Relaxed surfaces of Nb2Be3Al (P63/mmc)

Miller indices refer to the conventional cell with roughly a = 4.8 Å, c = 7.7 Å. A slab's termination, or an adsorbate's site, needn't be the most stable one. Unless it was free, the lattice is the bulk crystal's, which may come from another functional.

A (0001) slab (4 Al, 12 Be and 8 Nb atoms), relaxed in r2SCAN with the first 12 atoms held:
24
Lattice="4.7807 0 0 -2.3903 4.1402 0 0 0 28.7118" pbc="T T F"
Be 1.211 0.699 6.273
Be 3.569 0.699 6.273
Be 2.39 2.742 6.273
Nb 0 2.76 7.436
Al 0 0 8.125
Nb 2.39 1.38 8.482
Be 0 1.492 9.975
Be -1.098 3.394 9.975
Be 1.098 3.394 9.975
Nb 2.39 1.38 11.385
Al 0 0 11.893
Nb 0 2.76 12.401
Be 1.291 0.745 13.808
Be 3.49 0.745 13.808
Be 2.39 2.65 13.808
Nb 0 2.76 15.222
Al 0 0 15.73
Nb 2.39 1.38 16.236
Be 0 1.498 17.664
Be -1.093 3.391 17.664
Be 1.093 3.391 17.664
Nb 2.39 1.38 18.956
Al 0 0 19.694
Nb 0 2.76 19.967

A (0001) slab with S added as an adsorbate (12 Al, 36 Be, 24 Nb and 1 S atoms), relaxed in r2SCAN with the first 36 atoms held:
73
Lattice="0 8.2804 0 -7.171 4.1402 0 0 0 28.7118" pbc="T T F"
Be -1.211 0.699 6.273
Be -2.39 2.742 6.273
Be -5.96 4.84 6.273
Be -3.602 4.84 6.273
Be -1.179 4.84 6.273
Be -4.781 6.882 6.273
Be 0 6.882 6.273
Be -5.992 8.98 6.273
Be -3.569 8.98 6.273
Nb -4.781 2.76 7.436
Nb 0 2.76 7.436
Nb -2.39 6.9 7.436
Al 0 0 8.125
Al -2.39 4.14 8.125
Al -4.781 8.28 8.125
Nb -2.39 1.38 8.482
Nb -4.781 5.52 8.482
Nb 0 5.52 8.482
Be 0 1.492 9.975
Be -5.879 3.394 9.975
Be -3.683 3.394 9.975
Be -1.098 3.394 9.975
Be -2.39 5.632 9.975
Be -6.073 7.534 9.975
Be -3.489 7.534 9.975
Be -1.292 7.534 9.975
Be -4.781 9.772 9.975
Nb -2.39 1.38 11.385
Nb -4.781 5.52 11.385
Nb 0 5.52 11.385
Al 0 0 11.893
Al -2.39 4.14 11.893
Al -4.781 8.28 11.893
Nb -4.781 2.76 12.401
Nb 0 2.76 12.401
Nb -2.39 6.9 12.401
Be -1.291 0.746 13.811
Be -2.393 2.649 13.811
Be -5.88 4.886 13.811
Be -3.683 4.887 13.81
Be -1.099 4.889 13.808
Be -4.778 6.789 13.811
Be 0 6.791 13.808
Be -6.072 9.03 13.808
Be -3.488 9.027 13.81
Nb -4.779 2.763 15.233
Nb 0 2.768 15.223
Nb -2.392 6.904 15.233
Al -2.392 4.144 15.74
Al -4.779 8.284 15.74
Al 0 8.279 15.737
Nb -2.393 1.383 16.249
Nb -4.778 5.523 16.249
Nb 0 5.522 16.214
Be 0 1.527 17.629
Be -3.707 3.386 17.677
Be -1.107 3.392 17.667
Be -2.374 5.624 17.683
Be -6.064 7.533 17.667
Be -3.464 7.526 17.677
Be -1.274 7.51 17.684
Be -4.797 9.764 17.683
Be -5.897 11.65 17.684
Nb -2.367 1.388 18.986
Nb 0 5.443 18.995
Nb -4.804 5.528 18.986
Al 0 0.115 19.623
Al -2.451 4.12 19.678
Al -4.72 8.26 19.678
Nb 0 2.794 19.991
Nb -2.309 6.91 20.021
Nb -4.862 11.05 20.021
S 0 6.709 21.209

A (0001) slab with S added as an adsorbate (12 Al, 36 Be, 24 Nb and 1 S atoms), relaxed in r2SCAN with the first 36 atoms held:
73
Lattice="0 8.2804 0 -7.171 4.1402 0 0 0 28.7118" pbc="T T F"
Nb -4.781 2.76 6.243
Nb 0 2.76 6.243
Nb -2.39 6.9 6.243
Al 0 0 6.516
Al -2.39 4.14 6.516
Al -4.781 8.28 6.516
Nb -2.39 1.38 7.254
Nb -4.781 5.52 7.254
Nb 0 5.52 7.254
Be 0 1.498 8.548
Be -5.874 3.391 8.548
Be -3.687 3.391 8.548
Be -1.093 3.391 8.548
Be -2.39 5.638 8.548
Be -6.078 7.532 8.548
Be -3.484 7.532 8.548
Be -1.297 7.532 8.548
Be -4.781 9.778 8.548
Nb -2.39 1.38 9.975
Nb -4.781 5.52 9.975
Nb 0 5.52 9.975
Al 0 0 10.483
Al -2.39 4.14 10.483
Al -4.781 8.28 10.483
Nb -4.781 2.76 10.992
Nb 0 2.76 10.992
Nb -2.39 6.9 10.992
Be -1.292 0.746 12.401
Be -2.39 2.648 12.401
Be -5.879 4.886 12.401
Be -3.683 4.886 12.401
Be -1.098 4.886 12.401
Be -4.781 6.788 12.401
Be 0 6.788 12.401
Be -6.073 9.026 12.401
Be -3.489 9.026 12.401
Nb -4.781 2.762 13.811
Nb 0.001 2.76 13.804
Nb -2.394 6.897 13.807
Al 0.001 0 14.328
Al -2.391 4.141 14.332
Al -4.781 8.28 14.332
Nb -2.389 1.379 14.821
Nb -4.781 5.523 14.827
Nb -0.002 5.519 14.819
Be -3.688 3.384 16.224
Be -1.094 3.384 16.226
Be -2.402 5.638 16.235
Be -7.155 5.653 16.211
Be -6.075 7.544 16.234
Be -3.487 7.538 16.238
Be -1.313 7.519 16.215
Be -4.778 9.771 16.232
Be -5.872 11.669 16.213
Nb -2.398 1.386 17.68
Nb -7.163 9.663 17.697
Nb -4.767 5.508 17.75
Al -0.016 8.281 18.042
Al -2.384 4.136 18.079
Al -4.761 8.289 18.121
Nb -0.004 2.762 18.75
Nb -4.81 11.049 18.7
Nb -2.405 6.893 18.793
Be -6.037 4.886 19.9
Be -1.156 4.882 19.91
Be -0.09 6.898 19.895
Be -6.073 8.919 19.908
Be -1.199 8.942 19.924
Be -2.259 2.697 19.976
Be -3.634 4.74 20.017
Be -4.845 6.867 19.96
Be -3.55 9.122 20.007
S -3.919 2.767 21.103
